Relaxed structures from a DFT study of an adlayer of atomic Ti on Si/Ti-terminated Ti5Si3(0001)

They can include metastable forms and reference structures, such as a clean host or a free molecule. Learned potentials proposed many of the starting structures, and made any amorphous part.

A slab (Si36Ti70, net moment 2.9 μB), relaxed in rev-vdW-DF2 with the first 48 atoms held:
106
Lattice="12.894 0 0 -6.447 11.1665 0 0 0 25" pbc="T T F"
Si 6.447 0.807 6
Si 2.525 1.458 6
Si 10.369 1.458 6
Ti 0 1.858 6
Ti 4.838 2.793 6
Ti 8.056 2.793 6
Si 0 4.529 6
Si 3.922 5.18 6
Si 8.972 5.18 6
Ti 6.447 5.58 6
Ti -1.609 6.515 6
Ti 1.609 6.515 6
Si 6.447 8.251 6
Si -2.525 8.902 6
Si 2.525 8.902 6
Ti 0 9.303 6
Ti -4.838 10.237 6
Ti 4.838 10.237 6
Ti 4.298 0 7.276
Ti 8.596 0 7.276
Ti -2.149 3.722 7.276
Ti 2.149 3.722 7.276
Ti -4.298 7.444 7.276
Ti 4.298 7.444 7.276
Ti 1.609 0.929 8.552
Ti 11.285 0.929 8.552
Ti 6.447 1.864 8.552
Si 3.922 2.264 8.552
Si 8.972 2.264 8.552
Si 0 2.915 8.552
Ti 4.838 4.651 8.552
Ti 8.056 4.651 8.552
Ti 0 5.586 8.552
Si -2.525 5.987 8.552
Si 2.525 5.987 8.552
Si 6.447 6.637 8.552
Ti -1.609 8.373 8.552
Ti 1.609 8.373 8.552
Ti 6.447 9.308 8.552
Si -3.922 9.709 8.552
Si 3.922 9.709 8.552
Si 0 10.36 8.552
Ti 4.298 0 9.829
Ti 8.596 0 9.829
Ti -2.149 3.722 9.829
Ti 2.149 3.722 9.829
Ti -4.298 7.444 9.829
Ti 4.298 7.444 9.829
Si 6.446 0.795 11.094
Si 2.526 1.459 11.119
Si 10.37 1.468 11.085
Ti 0.003 1.872 11.133
Ti 4.84 2.795 11.099
Ti 8.046 2.799 11.122
Si -0.009 4.531 11.105
Si 3.911 5.186 11.094
Si 8.975 5.182 11.118
Ti 6.446 5.57 11.121
Ti -1.619 6.51 11.108
Ti 1.601 6.53 11.091
Si 6.456 8.248 11.084
Si -2.528 8.894 11.106
Si 2.552 8.918 11.1
Ti 0.009 9.289 11.091
Ti -4.825 10.233 11.134
Ti 4.867 10.255 11.074
Ti 8.618 0.031 12.4
Ti 2.138 3.728 12.382
Ti 10.744 3.693 12.427
Ti 4.336 7.447 12.4
Ti 8.57 7.458 12.427
Ti -2.149 11.154 12.382
Ti 7.991 4.613 13.533
Ti 1.574 0.909 13.646
Ti 11.307 0.956 13.61
Ti 6.39 1.904 13.562
Ti 4.843 4.581 13.563
Ti -0.012 5.643 13.612
Si 2.565 6.011 13.628
Ti -1.567 8.335 13.612
Ti 1.659 8.402 13.599
Ti 6.481 9.313 13.609
Si 3.951 9.725 13.569
Si 0.042 10.383 13.628
Si 3.83 2.212 13.692
Si -2.592 5.949 13.684
Si 8.954 2.249 13.786
Si 0.019 3.025 13.817
Si 6.425 6.628 13.787
Si -3.818 9.671 13.816
Ti 4.225 7.578 14.971
Ti 2.229 11.037 14.97
Ti 4.491 0.079 15.068
Ti 10.731 3.723 15.083
Ti 2.312 3.848 15.07
Ti 8.591 7.433 15.084
Ti 4.959 2.865 15.805
Ti 5.035 10.354 15.808
Ti 1.362 6.612 15.88
Ti -0.041 9.042 15.88
Ti -0.01 1.597 15.961
Ti -1.483 6.59 15.951
Ti -5.076 10.361 15.958
Ti 0.073 4.375 16.237
Ti -2.624 9.046 16.236
Ti 2.647 1.525 16.369

A slab (Si36Ti70, net moment 5.3 μB), relaxed in rev-vdW-DF2 with the first 48 atoms held:
106
Lattice="12.894 0 0 -6.447 11.1665 0 0 0 25" pbc="T T F"
Si 6.447 0.807 6
Si 2.525 1.458 6
Si 10.369 1.458 6
Ti 0 1.858 6
Ti 4.838 2.793 6
Ti 8.056 2.793 6
Si 0 4.529 6
Si 3.922 5.18 6
Si 8.972 5.18 6
Ti 6.447 5.58 6
Ti -1.609 6.515 6
Ti 1.609 6.515 6
Si 6.447 8.251 6
Si -2.525 8.902 6
Si 2.525 8.902 6
Ti 0 9.303 6
Ti -4.838 10.237 6
Ti 4.838 10.237 6
Ti 4.298 0 7.276
Ti 8.596 0 7.276
Ti -2.149 3.722 7.276
Ti 2.149 3.722 7.276
Ti -4.298 7.444 7.276
Ti 4.298 7.444 7.276
Ti 1.609 0.929 8.552
Ti 11.285 0.929 8.552
Ti 6.447 1.864 8.552
Si 3.922 2.264 8.552
Si 8.972 2.264 8.552
Si 0 2.915 8.552
Ti 4.838 4.651 8.552
Ti 8.056 4.651 8.552
Ti 0 5.586 8.552
Si -2.525 5.987 8.552
Si 2.525 5.987 8.552
Si 6.447 6.637 8.552
Ti -1.609 8.373 8.552
Ti 1.609 8.373 8.552
Ti 6.447 9.308 8.552
Si -3.922 9.709 8.552
Si 3.922 9.709 8.552
Si 0 10.36 8.552
Ti 4.298 0 9.829
Ti 8.596 0 9.829
Ti -2.149 3.722 9.829
Ti 2.149 3.722 9.829
Ti -4.298 7.444 9.829
Ti 4.298 7.444 9.829
Si 6.448 0.799 11.078
Si 2.518 1.476 11.112
Si 10.357 1.459 11.064
Ti -0.009 1.834 11.086
Ti 4.826 2.782 11.117
Ti 8.037 2.811 11.114
Si 0.002 4.489 11.131
Si 3.897 5.174 11.099
Si 8.972 5.196 11.092
Ti 6.451 5.578 11.097
Ti -1.602 6.506 11.107
Ti 1.597 6.512 11.096
Si 6.472 8.251 11.102
Si -2.517 8.899 11.111
Si 2.546 8.91 11.102
Ti 0.01 9.301 11.093
Ti -4.816 10.241 11.136
Ti 4.86 10.243 11.082
Ti 4.293 0.021 12.384
Ti 8.616 0.031 12.405
Ti 10.675 3.701 12.4
Ti 4.355 7.438 12.372
Ti -4.284 7.467 12.433
Ti 2.152 3.709 12.538
Ti 6.441 1.893 13.525
Ti 4.98 4.622 13.507
Ti 8.018 4.63 13.519
Ti 1.612 0.913 13.632
Ti 11.227 0.87 13.572
Si -0.097 2.863 13.567
Ti 0.005 5.552 13.606
Si 2.562 6.045 13.565
Ti -1.544 8.34 13.621
Ti 1.603 8.393 13.588
Ti 6.489 9.361 13.623
Si 3.916 9.656 13.576
Si 0.027 10.4 13.63
Si -2.557 5.947 13.721
Si 3.904 2.293 13.79
Si 8.969 2.258 13.835
Si 6.468 6.687 13.768
Si -3.796 9.684 13.83
Ti -2.021 3.705 15.029
Ti 4.208 7.463 14.985
Ti 2.231 11.029 14.966
Ti 4.471 0.108 15.066
Ti -4.266 7.456 15.095
Ti 3.143 4.414 15.448
Ti 5.331 2.889 15.745
Ti 0.71 3.85 15.753
Ti 1.422 6.722 15.843
Ti -0.165 1.455 15.858
Ti -1.266 6.638 15.896
Ti -0.061 9.189 15.934
Ti 4.95 10.188 15.853
Ti -5.05 10.39 15.956
Ti 2.651 1.816 16.166
Ti -2.594 9.018 16.269

A slab (Si36Ti70, net moment 1.8 μB), relaxed in rev-vdW-DF2 with the first 48 atoms held:
106
Lattice="12.894 0 0 -6.447 11.1665 0 0 0 25" pbc="T T F"
Si 6.447 0.807 6
Si 2.525 1.458 6
Si 10.369 1.458 6
Ti 0 1.858 6
Ti 4.838 2.793 6
Ti 8.056 2.793 6
Si 0 4.529 6
Si 3.922 5.18 6
Si 8.972 5.18 6
Ti 6.447 5.58 6
Ti -1.609 6.515 6
Ti 1.609 6.515 6
Si 6.447 8.251 6
Si -2.525 8.902 6
Si 2.525 8.902 6
Ti 0 9.303 6
Ti -4.838 10.237 6
Ti 4.838 10.237 6
Ti 4.298 0 7.276
Ti 8.596 0 7.276
Ti -2.149 3.722 7.276
Ti 2.149 3.722 7.276
Ti -4.298 7.444 7.276
Ti 4.298 7.444 7.276
Ti 1.609 0.929 8.552
Ti 11.285 0.929 8.552
Ti 6.447 1.864 8.552
Si 3.922 2.264 8.552
Si 8.972 2.264 8.552
Si 0 2.915 8.552
Ti 4.838 4.651 8.552
Ti 8.056 4.651 8.552
Ti 0 5.586 8.552
Si -2.525 5.987 8.552
Si 2.525 5.987 8.552
Si 6.447 6.637 8.552
Ti -1.609 8.373 8.552
Ti 1.609 8.373 8.552
Ti 6.447 9.308 8.552
Si -3.922 9.709 8.552
Si 3.922 9.709 8.552
Si 0 10.36 8.552
Ti 4.298 0 9.829
Ti 8.596 0 9.829
Ti -2.149 3.722 9.829
Ti 2.149 3.722 9.829
Ti -4.298 7.444 9.829
Ti 4.298 7.444 9.829
Si 6.449 0.807 11.089
Si 2.544 1.462 11.119
Si 10.357 1.461 11.106
Ti 0.002 1.864 11.136
Ti 4.854 2.806 11.061
Ti 8.052 2.804 11.122
Si -0.01 4.531 11.089
Si 3.916 5.178 11.099
Si 8.986 5.187 11.092
Ti 6.448 5.592 11.115
Ti -1.598 6.524 11.084
Ti 1.617 6.516 11.124
Si 6.446 8.25 11.096
Si -2.529 8.903 11.115
Si 2.536 8.915 11.103
Ti 0.003 9.292 11.131
Ti -4.84 10.241 11.1
Ti 4.854 10.249 11.078
Ti 8.568 0.019 12.44
Ti -2.135 3.701 12.41
Ti 2.111 3.735 12.374
Ti 4.296 7.43 12.379
Ti 8.58 7.44 12.396
Ti -2.106 11.155 12.421
Si 3.898 2.261 13.538
Ti 7.996 4.668 13.526
Ti 1.579 0.914 13.608
Ti 11.274 0.947 13.624
Ti 6.415 1.909 13.595
Ti 4.875 4.648 13.617
Ti 0.004 5.612 13.629
Si -2.558 5.956 13.619
Ti -1.562 8.326 13.609
Ti 1.604 8.335 13.559
Ti 6.47 9.34 13.607
Si 3.913 9.72 13.591
Si -3.87 9.696 13.661
Si 8.974 2.284 13.751
Si -0.016 2.982 13.814
Si 2.584 5.912 13.789
Si 6.433 6.739 13.798
Si 0.014 10.389 13.869
Ti 4.199 0.133 14.966
Ti -4.226 7.442 15.036
Ti 4.17 7.583 15.034
Ti 2.299 11.154 14.983
Ti 2.25 3.519 15.065
Ti -2.178 3.778 15.085
Ti 4.917 2.915 15.827
Ti 6.616 5.193 15.821
Ti 0.042 1.576 15.923
Ti -1.431 6.481 15.857
Ti 1.405 6.783 15.876
Ti -5.024 10.222 15.928
Ti 5.084 10.269 15.891
Ti 0.124 4.435 16.28
Ti 3.874 5.279 16.267
Ti 6.401 8.009 16.258

A slab (Si36Ti72, net moment 1 μB), relaxed in rev-vdW-DF2 with the first 48 atoms held:
108
Lattice="12.894 0 0 -6.447 11.1665 0 0 0 25" pbc="T T F"
Si 6.447 0.807 6
Si 2.525 1.458 6
Si 10.369 1.458 6
Ti 0 1.858 6
Ti 4.838 2.793 6
Ti 8.056 2.793 6
Si 0 4.529 6
Si 3.922 5.18 6
Si 8.972 5.18 6
Ti 6.447 5.58 6
Ti -1.609 6.515 6
Ti 1.609 6.515 6
Si 6.447 8.251 6
Si -2.525 8.902 6
Si 2.525 8.902 6
Ti 0 9.303 6
Ti -4.838 10.237 6
Ti 4.838 10.237 6
Ti 4.298 0 7.276
Ti 8.596 0 7.276
Ti -2.149 3.722 7.276
Ti 2.149 3.722 7.276
Ti -4.298 7.444 7.276
Ti 4.298 7.444 7.276
Ti 1.609 0.929 8.552
Ti 11.285 0.929 8.552
Ti 6.447 1.864 8.552
Si 3.922 2.264 8.552
Si 8.972 2.264 8.552
Si 0 2.915 8.552
Ti 4.838 4.651 8.552
Ti 8.056 4.651 8.552
Ti 0 5.586 8.552
Si -2.525 5.987 8.552
Si 2.525 5.987 8.552
Si 6.447 6.637 8.552
Ti -1.609 8.373 8.552
Ti 1.609 8.373 8.552
Ti 6.447 9.308 8.552
Si -3.922 9.709 8.552
Si 3.922 9.709 8.552
Si 0 10.36 8.552
Ti 4.298 0 9.829
Ti 8.596 0 9.829
Ti -2.149 3.722 9.829
Ti 2.149 3.722 9.829
Ti -4.298 7.444 9.829
Ti 4.298 7.444 9.829
Si 6.444 0.802 11.098
Si 2.526 1.456 11.104
Si 10.363 1.461 11.089
Ti 0.002 1.845 11.09
Ti 4.83 2.791 11.124
Ti 8.043 2.801 11.112
Si -0.004 4.514 11.104
Si 3.92 5.181 11.101
Si 8.975 5.185 11.098
Ti 6.445 5.588 11.125
Ti -1.602 6.518 11.092
Ti 1.603 6.519 11.121
Si 6.449 8.251 11.104
Si -2.527 8.903 11.111
Si 2.535 8.913 11.104
Ti 0.001 9.295 11.092
Ti -4.825 10.23 11.139
Ti 4.849 10.242 11.09
Ti 4.294 0.012 12.4
Ti 8.61 0.027 12.411
Ti 2.163 3.727 12.38
Ti 10.727 3.697 12.41
Ti 4.3 7.43 12.38
Ti 8.584 7.442 12.399
Ti 1.607 0.915 13.629
Ti 11.298 0.921 13.62
Ti 6.414 1.913 13.559
Si -0.003 2.925 13.598
Ti 7.996 4.655 13.56
Ti 0.012 5.596 13.602
Si -2.528 5.945 13.635
Ti -1.57 8.351 13.619
Ti 1.607 8.358 13.603
Ti 6.459 9.319 13.63
Si 3.913 9.706 13.599
Si 0.035 10.383 13.636
Ti 4.846 4.647 13.66
Si 2.567 5.962 13.736
Si 3.833 2.252 13.791
Si 8.977 2.261 13.799
Si 6.414 6.722 13.791
Si -3.829 9.656 13.828
Ti -2.047 3.736 14.965
Ti 2.188 11.071 14.966
Ti 4.476 0.04 15.074
Ti 1.975 3.79 15.072
Ti 8.65 7.271 15.073
Ti 4.154 7.559 15.072
Ti 0.057 1.72 15.924
Ti 5.148 2.841 15.888
Ti 6.558 5.292 15.888
Ti 1.438 6.614 15.928
Ti -1.443 6.669 15.908
Ti -0.05 9.081 15.909
Ti 4.986 10.258 15.925
Ti -5.177 10.435 15.927
Ti 2.686 1.597 16.303
Ti 6.409 8.045 16.302
Ti -2.687 8.996 16.273
Ti 3.927 5.175 16.364

A slab (Si36Ti72, net moment 2.3 μB), relaxed in rev-vdW-DF2 with the first 48 atoms held:
108
Lattice="12.894 0 0 -6.447 11.1665 0 0 0 25" pbc="T T F"
Si 6.447 0.807 6
Si 2.525 1.458 6
Si 10.369 1.458 6
Ti 0 1.858 6
Ti 4.838 2.793 6
Ti 8.056 2.793 6
Si 0 4.529 6
Si 3.922 5.18 6
Si 8.972 5.18 6
Ti 6.447 5.58 6
Ti -1.609 6.515 6
Ti 1.609 6.515 6
Si 6.447 8.251 6
Si -2.525 8.902 6
Si 2.525 8.902 6
Ti 0 9.303 6
Ti -4.838 10.237 6
Ti 4.838 10.237 6
Ti 4.298 0 7.276
Ti 8.596 0 7.276
Ti -2.149 3.722 7.276
Ti 2.149 3.722 7.276
Ti -4.298 7.444 7.276
Ti 4.298 7.444 7.276
Ti 1.609 0.929 8.552
Ti 11.285 0.929 8.552
Ti 6.447 1.864 8.552
Si 3.922 2.264 8.552
Si 8.972 2.264 8.552
Si 0 2.915 8.552
Ti 4.838 4.651 8.552
Ti 8.056 4.651 8.552
Ti 0 5.586 8.552
Si -2.525 5.987 8.552
Si 2.525 5.987 8.552
Si 6.447 6.637 8.552
Ti -1.609 8.373 8.552
Ti 1.609 8.373 8.552
Ti 6.447 9.308 8.552
Si -3.922 9.709 8.552
Si 3.922 9.709 8.552
Si 0 10.36 8.552
Ti 4.298 0 9.829
Ti 8.596 0 9.829
Ti -2.149 3.722 9.829
Ti 2.149 3.722 9.829
Ti -4.298 7.444 9.829
Ti 4.298 7.444 9.829
Si 6.445 0.798 11.1
Si 2.53 1.449 11.107
Si 10.35 1.462 11.097
Ti -0.006 1.843 11.083
Ti 4.831 2.786 11.132
Ti 8.041 2.8 11.091
Si 0.001 4.521 11.124
Si 3.922 5.184 11.111
Si 8.972 5.184 11.095
Ti 6.447 5.575 11.1
Ti -1.611 6.513 11.12
Ti 1.605 6.517 11.106
Si 6.449 8.237 11.108
Si -2.528 8.909 11.092
Si 2.532 8.906 11.084
Ti 0.001 9.295 11.114
Ti -4.843 10.235 11.102
Ti 4.849 10.242 11.1
Ti 4.319 0.012 12.424
Ti 2.167 3.717 12.381
Ti 10.73 3.74 12.382
Ti -4.272 7.436 12.399
Ti 4.279 7.452 12.4
Ti 2.132 11.159 12.414
Ti -1.573 8.317 13.537
Ti 1.58 0.918 13.638
Ti 11.287 0.929 13.593
Ti 6.437 1.855 13.619
Si 8.971 2.256 13.617
Si -0.024 2.947 13.62
Ti 8.026 4.649 13.632
Si 6.445 6.675 13.627
Ti 1.603 8.335 13.553
Ti 6.457 9.341 13.6
Ti 4.862 4.629 13.655
Ti 0.007 5.598 13.699
Si -3.886 9.695 13.655
Si 3.9 9.709 13.675
Si 3.853 2.202 13.824
Si -2.59 5.937 13.801
Si 2.611 5.966 13.763
Si 0.011 10.357 13.778
Ti 8.677 0.079 14.981
Ti 2.02 3.748 14.994
Ti 8.544 7.51 15.046
Ti 10.751 3.584 15.053
Ti 4.369 7.511 15.055
Ti -2.174 11.097 15.088
Ti 5.173 10.405 15.818
Ti 0.044 1.69 15.929
Ti 5.152 2.951 15.928
Ti 7.981 3.015 15.913
Ti 1.436 6.815 15.868
Ti -1.425 6.924 15.853
Ti -4.925 10.429 15.944
Ti 6.462 5.483 15.965
Ti 9.23 5.279 16.244
Ti 2.641 1.617 16.333
Ti 3.729 5.212 16.289
Ti -0.076 4.737 16.49

A slab (Si36Ti72, net moment 2.9 μB), relaxed in rev-vdW-DF2 with the first 48 atoms held:
108
Lattice="12.894 0 0 -6.447 11.1665 0 0 0 25" pbc="T T F"
Si 6.447 0.807 6
Si 2.525 1.458 6
Si 10.369 1.458 6
Ti 0 1.858 6
Ti 4.838 2.793 6
Ti 8.056 2.793 6
Si 0 4.529 6
Si 3.922 5.18 6
Si 8.972 5.18 6
Ti 6.447 5.58 6
Ti -1.609 6.515 6
Ti 1.609 6.515 6
Si 6.447 8.251 6
Si -2.525 8.902 6
Si 2.525 8.902 6
Ti 0 9.303 6
Ti -4.838 10.237 6
Ti 4.838 10.237 6
Ti 4.298 0 7.276
Ti 8.596 0 7.276
Ti -2.149 3.722 7.276
Ti 2.149 3.722 7.276
Ti -4.298 7.444 7.276
Ti 4.298 7.444 7.276
Ti 1.609 0.929 8.552
Ti 11.285 0.929 8.552
Ti 6.447 1.864 8.552
Si 3.922 2.264 8.552
Si 8.972 2.264 8.552
Si 0 2.915 8.552
Ti 4.838 4.651 8.552
Ti 8.056 4.651 8.552
Ti 0 5.586 8.552
Si -2.525 5.987 8.552
Si 2.525 5.987 8.552
Si 6.447 6.637 8.552
Ti -1.609 8.373 8.552
Ti 1.609 8.373 8.552
Ti 6.447 9.308 8.552
Si -3.922 9.709 8.552
Si 3.922 9.709 8.552
Si 0 10.36 8.552
Ti 4.298 0 9.829
Ti 8.596 0 9.829
Ti -2.149 3.722 9.829
Ti 2.149 3.722 9.829
Ti -4.298 7.444 9.829
Ti 4.298 7.444 9.829
Si 6.45 0.793 11.086
Si 2.528 1.459 11.125
Si 10.366 1.464 11.087
Ti 0 1.858 11.121
Ti 4.846 2.79 11.089
Ti 8.047 2.798 11.12
Si -0.011 4.527 11.118
Si 3.921 5.182 11.096
Si 8.982 5.184 11.127
Ti 6.45 5.572 11.087
Ti -1.607 6.516 11.102
Ti 1.612 6.52 11.122
Si 6.45 8.242 11.101
Si -2.52 8.902 11.094
Si 2.541 8.913 11.099
Ti 0.009 9.286 11.088
Ti -4.829 10.234 11.135
Ti 4.856 10.245 11.09
Ti 8.617 0.023 12.405
Ti 2.14 3.736 12.378
Ti 10.741 3.687 12.431
Ti 4.291 7.437 12.383
Ti -4.288 7.473 12.4
Ti -2.147 11.156 12.385
Ti 6.42 1.893 13.541
Ti 11.294 0.941 13.615
Ti 4.87 4.628 13.636
Ti 7.983 4.639 13.606
Si -2.568 5.951 13.643
Si 6.444 6.676 13.606
Ti -1.571 8.341 13.623
Ti 1.642 8.38 13.61
Ti 6.481 9.349 13.596
Si 3.936 9.702 13.608
Si 0.038 10.378 13.625
Ti 1.6 0.929 13.678
Si 3.878 2.219 13.691
Ti 0.012 5.624 13.661
Si 8.963 2.25 13.782
Si -0.025 3.004 13.791
Si 2.623 5.987 13.793
Si -3.831 9.672 13.82
Ti 2.19 3.7 14.972
Ti 8.549 7.365 15.043
Ti 2.203 11.061 14.976
Ti 4.462 0.05 15.054
Ti 10.706 3.757 15.092
Ti 4.418 7.526 15.059
Ti 5.144 2.865 15.843
Ti 6.376 5.478 15.875
Ti 1.356 6.705 15.93
Ti -0.113 9.098 15.899
Ti 4.993 10.372 15.853
Ti 0.009 1.598 15.967
Ti -1.522 6.576 15.953
Ti -5.117 10.308 15.957
Ti 0.083 4.412 16.321
Ti 3.832 5.167 16.302
Ti -2.671 9.037 16.262
Ti 2.639 1.488 16.419

A slab (Si36Ti72, net moment 1 μB), relaxed in rev-vdW-DF2 with the first 48 atoms held:
108
Lattice="12.894 0 0 -6.447 11.1665 0 0 0 25" pbc="T T F"
Si 6.447 0.807 6
Si 2.525 1.458 6
Si 10.369 1.458 6
Ti 0 1.858 6
Ti 4.838 2.793 6
Ti 8.056 2.793 6
Si 0 4.529 6
Si 3.922 5.18 6
Si 8.972 5.18 6
Ti 6.447 5.58 6
Ti -1.609 6.515 6
Ti 1.609 6.515 6
Si 6.447 8.251 6
Si -2.525 8.902 6
Si 2.525 8.902 6
Ti 0 9.303 6
Ti -4.838 10.237 6
Ti 4.838 10.237 6
Ti 4.298 0 7.276
Ti 8.596 0 7.276
Ti -2.149 3.722 7.276
Ti 2.149 3.722 7.276
Ti -4.298 7.444 7.276
Ti 4.298 7.444 7.276
Ti 1.609 0.929 8.552
Ti 11.285 0.929 8.552
Ti 6.447 1.864 8.552
Si 3.922 2.264 8.552
Si 8.972 2.264 8.552
Si 0 2.915 8.552
Ti 4.838 4.651 8.552
Ti 8.056 4.651 8.552
Ti 0 5.586 8.552
Si -2.525 5.987 8.552
Si 2.525 5.987 8.552
Si 6.447 6.637 8.552
Ti -1.609 8.373 8.552
Ti 1.609 8.373 8.552
Ti 6.447 9.308 8.552
Si -3.922 9.709 8.552
Si 3.922 9.709 8.552
Si 0 10.36 8.552
Ti 4.298 0 9.829
Ti 8.596 0 9.829
Ti -2.149 3.722 9.829
Ti 2.149 3.722 9.829
Ti -4.298 7.444 9.829
Ti 4.298 7.444 9.829
Si 6.453 0.803 11.11
Si 2.529 1.451 11.098
Si 10.37 1.466 11.1
Ti 0.001 1.834 11.085
Ti 4.846 2.796 11.12
Ti 8.057 2.801 11.113
Si 0.009 4.508 11.095
Si 3.903 5.183 11.084
Si 8.964 5.198 11.094
Ti 6.436 5.563 11.07
Ti 1.591 6.529 11.1
Si 6.462 8.215 11.116
Si -2.538 8.895 11.092
Si 2.518 8.916 11.097
Ti 0 9.303 11.071
Ti -4.826 10.218 11.144
Ti 4.836 10.23 11.113
Ti -1.612 6.499 11.156
Ti 4.292 0.01 12.4
Ti 8.62 0.018 12.396
Ti 2.171 3.689 12.42
Ti -2.165 3.757 12.383
Ti 4.259 7.471 12.359
Ti -4.255 7.414 12.549
Ti 4.855 4.595 13.525
Si 6.378 6.63 13.525
Ti -1.476 8.375 13.487
Ti 6.406 9.376 13.517
Ti 1.595 0.909 13.643
Ti 11.295 0.904 13.612
Ti 6.497 1.926 13.575
Si -0.006 2.914 13.593
Ti 8.043 4.635 13.629
Ti 0.06 5.546 13.579
Ti 1.587 8.343 13.645
Si -0.004 10.414 13.634
Si 2.584 5.949 13.654
Si -3.904 9.677 13.715
Si 3.916 2.223 13.805
Si 9.068 2.247 13.757
Si 3.839 9.675 13.828
Si -2.492 6.025 13.882
Ti 2.046 3.727 14.966
Ti 4.396 7.372 15.042
Ti -2.166 11.041 15.018
Ti 8.43 0.057 15.057
Ti -2.036 3.737 15.066
Ti 7.367 7.727 15.573
Ti -2.977 8.233 15.673
Ti 6.297 5.274 15.794
Ti -0.1 1.706 15.894
Ti 7.893 2.928 15.89
Ti -1.008 6.509 15.913
Ti -0.018 9.032 15.912
Ti 5.343 10.278 15.873
Ti 1.722 6.731 15.966
Ti -4.805 10.374 16.023
Ti 9 5.504 16.147
Ti 10.286 1.428 16.33
Ti 2.747 9.083 16.275

A slab (Si36Ti76, net moment 4 μB), relaxed in rev-vdW-DF2 with the first 48 atoms held:
112
Lattice="12.894 0 0 -6.447 11.1665 0 0 0 25" pbc="T T F"
Si 6.447 0.807 6
Si 2.525 1.458 6
Si 10.369 1.458 6
Ti 0 1.858 6
Ti 4.838 2.793 6
Ti 8.056 2.793 6
Si 0 4.529 6
Si 3.922 5.18 6
Si 8.972 5.18 6
Ti 6.447 5.58 6
Ti -1.609 6.515 6
Ti 1.609 6.515 6
Si 6.447 8.251 6
Si -2.525 8.902 6
Si 2.525 8.902 6
Ti 0 9.303 6
Ti -4.838 10.237 6
Ti 4.838 10.237 6
Ti 4.298 0 7.276
Ti 8.596 0 7.276
Ti -2.149 3.722 7.276
Ti 2.149 3.722 7.276
Ti -4.298 7.444 7.276
Ti 4.298 7.444 7.276
Ti 1.609 0.929 8.552
Ti 11.285 0.929 8.552
Ti 6.447 1.864 8.552
Si 3.922 2.264 8.552
Si 8.972 2.264 8.552
Si 0 2.915 8.552
Ti 4.838 4.651 8.552
Ti 8.056 4.651 8.552
Ti 0 5.586 8.552
Si -2.525 5.987 8.552
Si 2.525 5.987 8.552
Si 6.447 6.637 8.552
Ti -1.609 8.373 8.552
Ti 1.609 8.373 8.552
Ti 6.447 9.308 8.552
Si -3.922 9.709 8.552
Si 3.922 9.709 8.552
Si 0 10.36 8.552
Ti 4.298 0 9.829
Ti 8.596 0 9.829
Ti -2.149 3.722 9.829
Ti 2.149 3.722 9.829
Ti -4.298 7.444 9.829
Ti 4.298 7.444 9.829
Si 6.444 0.788 11.114
Si 2.522 1.464 11.115
Si 10.371 1.459 11.089
Ti -0.002 1.857 11.133
Ti 4.849 2.793 11.109
Ti 8.046 2.795 11.117
Si 0 4.526 11.121
Si 3.922 5.181 11.111
Si 8.979 5.187 11.116
Ti 6.449 5.58 11.095
Ti -1.602 6.516 11.093
Ti 1.617 6.512 11.134
Si 6.447 8.25 11.111
Si -2.523 8.9 11.092
Si 2.531 8.9 11.093
Ti 0.005 9.271 11.051
Ti -4.834 10.237 11.132
Ti 4.842 10.24 11.116
Ti 8.619 0.009 12.366
Ti 2.144 3.724 12.4
Ti 10.74 3.691 12.392
Ti -4.293 7.48 12.392
Ti 4.286 7.456 12.394
Ti -2.177 11.159 12.38
Si 0.004 10.365 13.531
Ti 6.451 1.842 13.643
Ti 4.866 4.644 13.641
Ti 7.996 4.608 13.595
Si -2.577 5.964 13.598
Si 6.463 6.672 13.614
Ti -1.569 8.325 13.64
Ti 1.623 8.365 13.632
Ti 6.455 9.379 13.617
Ti 1.613 0.919 13.681
Ti 11.261 0.93 13.659
Si 3.892 2.231 13.734
Ti -0.005 5.607 13.676
Si 3.868 9.687 13.743
Si 9.001 2.237 13.757
Si -0.037 2.988 13.809
Si 2.623 5.967 13.816
Si -3.839 9.653 13.827
Ti 4.467 0.023 15.032
Ti 2.161 3.684 15.044
Ti 2.021 11.164 14.991
Ti 10.593 3.825 15.074
Ti 8.568 7.353 15.057
Ti 4.483 7.527 15.092
Ti -0.014 9.112 15.849
Ti 0.006 1.475 15.945
Ti 5.125 2.976 15.935
Ti 1.265 6.643 15.926
Ti 7.898 3.007 15.962
Ti 6.339 5.506 15.976
Ti -1.634 6.517 15.979
Ti -5.037 10.249 16.008
Ti 4.953 10.324 15.983
Ti -0.054 4.288 16.345
Ti 3.758 5.317 16.348
Ti -2.631 9.03 16.33
Ti 10.183 1.491 16.42
Ti 2.587 8.973 16.419
Ti 2.723 1.447 16.484
Ti 6.551 0.727 16.722
